Relaxed structures from a DFT study of these cases:
- tetrakis(dimethylamido)hafnium adsorbed on a full inhibitor layer of trimethoxy(propyl)silane (bound by Si(nPr)(OMe)3 + H* → SiC5H13O2* + CH4O; 1.8 per nm²) on TiN(111), with a full layer of O in the places of the next N, and H on one O in three
- the reaction O-H* + Hf(NMe2)4 → O-Hf(NMe2)3* + HNMe2 (Hf(NMe2)4 = tetrakis(dimethylamido)hafnium) at a full inhibitor layer of trimethoxy(propyl)silane (bound by Si(nPr)(OMe)3 + H* → SiC5H13O2* + CH4O; 1.8 per nm²) on TiN(111), with a full layer of O in the places of the next N, and H on one O in three
- the reaction O-[C5H13O2Si]* + Hf(NMe2)4 → O-Hf(NMe2)3* + [C5H13O2Si]NMe2 (Hf(NMe2)4 = tetrakis(dimethylamido)hafnium) at a full inhibitor layer of trimethoxy(propyl)silane (bound by Si(nPr)(OMe)3 + H* → SiC5H13O2* + CH4O; 1.8 per nm²) on TiN(111), with a full layer of O in the places of the next N, and H on one O in three
- tetrakis(dimethylamido)hafnium adsorbed on a full inhibitor layer of trimethoxy(propyl)silane (bound by Si(nPr)(OMe)3 + H* → SiC5H13O2* + CH4O; 1.8 per nm²), less one molecule per cell, on TiN(111), with a full layer of O in the places of the next N, and H on one O in three
- the reaction O-H* + Hf(NMe2)4 → O-Hf(NMe2)3* + HNMe2 (Hf(NMe2)4 = tetrakis(dimethylamido)hafnium) at a full inhibitor layer of trimethoxy(propyl)silane (bound by Si(nPr)(OMe)3 + H* → SiC5H13O2* + CH4O; 1.8 per nm²), less one molecule per cell, on TiN(111), with a full layer of O in the places of the next N, and H on one O in three

They can include metastable forms and reference structures, such as a clean host or a free molecule. Learned potentials proposed many of the starting structures, and made any amorphous part.

A slab (C16H48HfN66O46Si2Ti84), relaxed in r2SCAN+rVV10 with the first 84 atoms held:
263
Lattice="13.6884 0 0 -6.8442 11.8545 0 0 0 30" pbc="T T F"
O 4.563 0 6
O 1.629 0.565 6
O 12.385 1.129 6
O 9.452 1.694 6
O 6.518 2.258 6
O 3.585 2.823 6
O 0.652 3.387 6
O -2.281 3.952 6
O 8.474 4.516 6
O 5.541 5.081 6
O 2.607 5.645 6
O -0.326 6.21 6
O -3.259 6.774 6
O 7.496 7.339 6
O 4.563 7.903 6
O 1.63 8.467 6
O -1.304 9.032 6
O -4.237 9.597 6
O 6.518 10.161 6
O 3.585 10.726 6
O 0.652 11.29 6
Ti 9.126 0 6.95
Ti 6.192 0.565 6.95
Ti 3.259 1.129 6.95
Ti 0.326 1.694 6.95
Ti 11.081 2.258 6.95
Ti 8.148 2.823 6.95
Ti 5.215 3.387 6.95
Ti 2.281 3.952 6.95
Ti -0.652 4.516 6.95
Ti 10.103 5.081 6.95
Ti 7.17 5.645 6.95
Ti 4.237 6.21 6.95
Ti 1.304 6.774 6.95
Ti -1.63 7.339 6.95
Ti -4.563 7.903 6.95
Ti 6.192 8.467 6.95
Ti 3.259 9.032 6.95
Ti 0.326 9.597 6.95
Ti -2.607 10.161 6.95
Ti -5.541 10.726 6.95
Ti 5.215 11.29 6.95
N 0 0 8.169
N 10.755 0.565 8.169
N 7.822 1.129 8.169
N 4.889 1.694 8.169
N 1.956 2.258 8.169
N -0.978 2.823 8.169
N 9.777 3.387 8.169
N 6.844 3.952 8.169
N 3.911 4.516 8.169
N 0.978 5.081 8.169
N -1.956 5.645 8.169
N 8.8 6.21 8.169
N 5.866 6.774 8.169
N 2.933 7.339 8.169
N 0 7.903 8.169
N -2.933 8.467 8.169
N 7.822 9.032 8.169
N 4.889 9.597 8.169
N 1.956 10.161 8.169
N -0.978 10.726 8.169
N -3.911 11.29 8.169
Ti 4.563 0 9.389
Ti 1.629 0.565 9.389
Ti 12.385 1.129 9.389
Ti 9.452 1.694 9.389
Ti 6.518 2.258 9.389
Ti 3.585 2.823 9.389
Ti 0.652 3.387 9.389
Ti -2.281 3.952 9.389
Ti 8.474 4.516 9.389
Ti 5.541 5.081 9.389
Ti 2.607 5.645 9.389
Ti -0.326 6.21 9.389
Ti -3.259 6.774 9.389
Ti 7.496 7.339 9.389
Ti 4.563 7.903 9.389
Ti 1.63 8.467 9.389
Ti -1.304 9.032 9.389
Ti -4.237 9.597 9.389
Ti 6.518 10.161 9.389
Ti 3.585 10.726 9.389
Ti 0.652 11.29 9.389
N 6.197 0.563 10.611
N 3.265 1.13 10.614
N 0.325 1.697 10.614
N 11.082 2.256 10.612
N 8.148 2.823 10.618
N 5.212 3.389 10.617
N 2.282 3.947 10.612
N -0.649 4.516 10.616
N 10.108 5.082 10.617
N 7.175 5.649 10.612
N 4.241 6.209 10.614
N 1.304 6.775 10.615
N -1.623 7.338 10.617
N 9.125 7.898 10.609
N 6.193 8.47 10.61
N 3.269 9.028 10.612
N 0.327 9.594 10.609
N -2.605 10.154 10.607
N -5.538 10.73 10.611
N 5.216 11.289 10.614
N 2.281 11.849 10.607
Ti 10.742 0.569 11.842
Ti 7.84 1.126 11.833
Ti 4.904 1.688 11.84
Ti 1.961 2.248 11.826
Ti -0.987 2.828 11.843
Ti 9.785 3.384 11.823
Ti 6.845 3.955 11.833
Ti 3.9 4.532 11.845
Ti 0.996 5.079 11.83
Ti 5.864 6.786 11.839
Ti 2.931 7.337 11.828
Ti -2.929 8.46 11.828
Ti 7.823 9.032 11.819
Ti 1.966 10.143 11.833
Ti -0.983 10.721 11.845
Ti -3.894 11.288 11.825
Ti 6.847 11.845 11.843
Ti -1.947 5.642 11.854
Ti 8.805 6.206 11.872
Ti 0.011 7.903 11.851
Ti 4.902 9.587 11.854
N -4.234 9.598 13.045
N 4.549 0.009 13.052
N 1.632 0.579 13.056
N 12.401 1.137 13.053
N 9.456 1.7 13.069
N 6.513 2.255 13.061
N 3.587 2.816 13.076
N 0.658 3.392 13.073
N 11.401 3.954 13.082
N 8.481 4.518 13.066
N 5.555 5.067 13.066
N 2.621 5.633 13.065
N -0.338 6.21 13.078
N -3.254 6.769 13.053
N 7.494 7.325 13.053
N 4.576 7.901 13.082
N 1.623 8.459 13.058
N -1.295 9.013 13.067
N 6.508 10.149 13.067
N 3.607 10.721 13.05
N 0.659 11.307 13.055
Ti 11.116 2.217 14.243
Ti 8.115 2.85 14.184
Ti 4.297 6.177 14.235
Ti 1.308 6.712 14.186
Ti 9.123 7.885 14.213
Ti 3.217 9.057 14.185
Ti 0.348 9.667 14.232
Ti -2.562 10.17 14.209
Ti -5.576 10.75 14.194
Ti 2.332 11.801 14.235
Ti 6.119 0.536 14.26
Ti 3.254 1.113 14.294
Ti 0.331 1.709 14.319
Ti 5.204 3.38 14.329
Ti 2.277 3.944 14.316
Ti -0.652 4.529 14.31
Ti 10.123 5.128 14.264
Ti 7.17 5.644 14.314
Ti -1.733 7.346 14.286
Ti 6.287 8.435 14.26
Ti 5.232 11.366 14.263
O 0.015 0.009 15.246
O -0.972 2.831 15.248
O 6.847 3.939 15.245
O -0.965 10.721 15.239
O 10.753 0.557 15.266
O 7.823 1.111 15.342
O 4.9 1.692 15.264
O 1.958 2.25 15.263
O 3.916 4.51 15.258
O 0.987 5.084 15.276
O -1.945 5.655 15.294
O 8.801 6.209 15.273
O 5.886 6.777 15.283
O 0.009 7.917 15.345
O 1.963 10.147 15.263
O -3.005 8.518 15.387
O 7.922 9.077 15.397
O 4.9 9.592 15.357
O -3.942 11.206 15.378
O 9.741 3.354 15.526
O 2.939 7.333 15.481
H 8.09 1.212 16.286
H 0.261 7.919 16.291
H 4.662 9.439 16.297
Hf -4.214 9.729 16.891
H 9.065 6.936 16.981
Si 2.91 7.401 17.14
H 6.482 10.346 17.109
Si 9.677 3.291 17.185
H 12.128 1.673 17.31
H -1.83 4.29 17.282
H 4.802 5.964 17.287
H -0.221 6.097 17.445
H 5.352 0.152 17.507
O 9.073 1.774 17.517
H 0.363 3.247 17.5
H 6.643 4.848 17.52
H -0.42 9.921 17.505
H 3.183 10.859 17.533
O 1.337 7.449 17.63
H -1.352 8.425 17.634
O 3.588 8.841 17.554
H 6.981 7.769 17.65
H 6.909 3.127 17.762
O 8.616 4.346 17.835
N 9.077 7.592 17.773
C 11.335 3.595 17.948
H 3.414 5.104 17.87
C 3.922 6.072 17.929
N -2.476 10.173 17.862
H 3.667 0.311 18.007
C -1.251 9.434 18.035
C 7.23 4.122 18.078
C 0.581 6.341 18.145
C 6.769 10.628 18.12
C 12.208 2.346 18.166
H -2.66 6.926 18.18
C 2.993 9.988 18.164
C -2.265 11.581 18.163
H 1.203 5.455 18.264
H 1.915 9.857 18.272
N -5.481 10.535 18.292
H 6.41 11.652 18.285
C -0.017 2.712 18.374
C 7.739 7.512 18.391
H 0.608 1.825 18.505
C -3.585 7.122 18.721
H 7.554 6.502 18.758
H 6.237 9.974 18.832
H 7.946 0.697 18.85
C 8.818 1.354 18.856
H 11.195 4.126 18.896
H 11.836 1.789 19.033
H 7.044 4.24 19.15
H 0.163 6.63 19.111
H -0.967 9.348 19.098
H 3.45 10.133 19.147
H 9.68 0.806 19.243
H 9.779 6.194 19.2
H 7.68 8.213 19.222
H -1.949 11.729 19.209
H 0.107 3.351 19.254
C 4.361 6.393 19.365
H 4.939 7.322 19.36
H 8.612 2.203 19.513
H -3.403 7.886 19.477
H 5.043 5.609 19.71
C -5.136 10.89 19.655
H -4.068 10.774 19.832
H 1.426 0.074 19.888
H 2.538 7.344 20.082
H 2.614 5.609 20.39
C 3.209 6.524 20.355
H -5.67 10.252 20.379
H 3.576 6.722 21.363
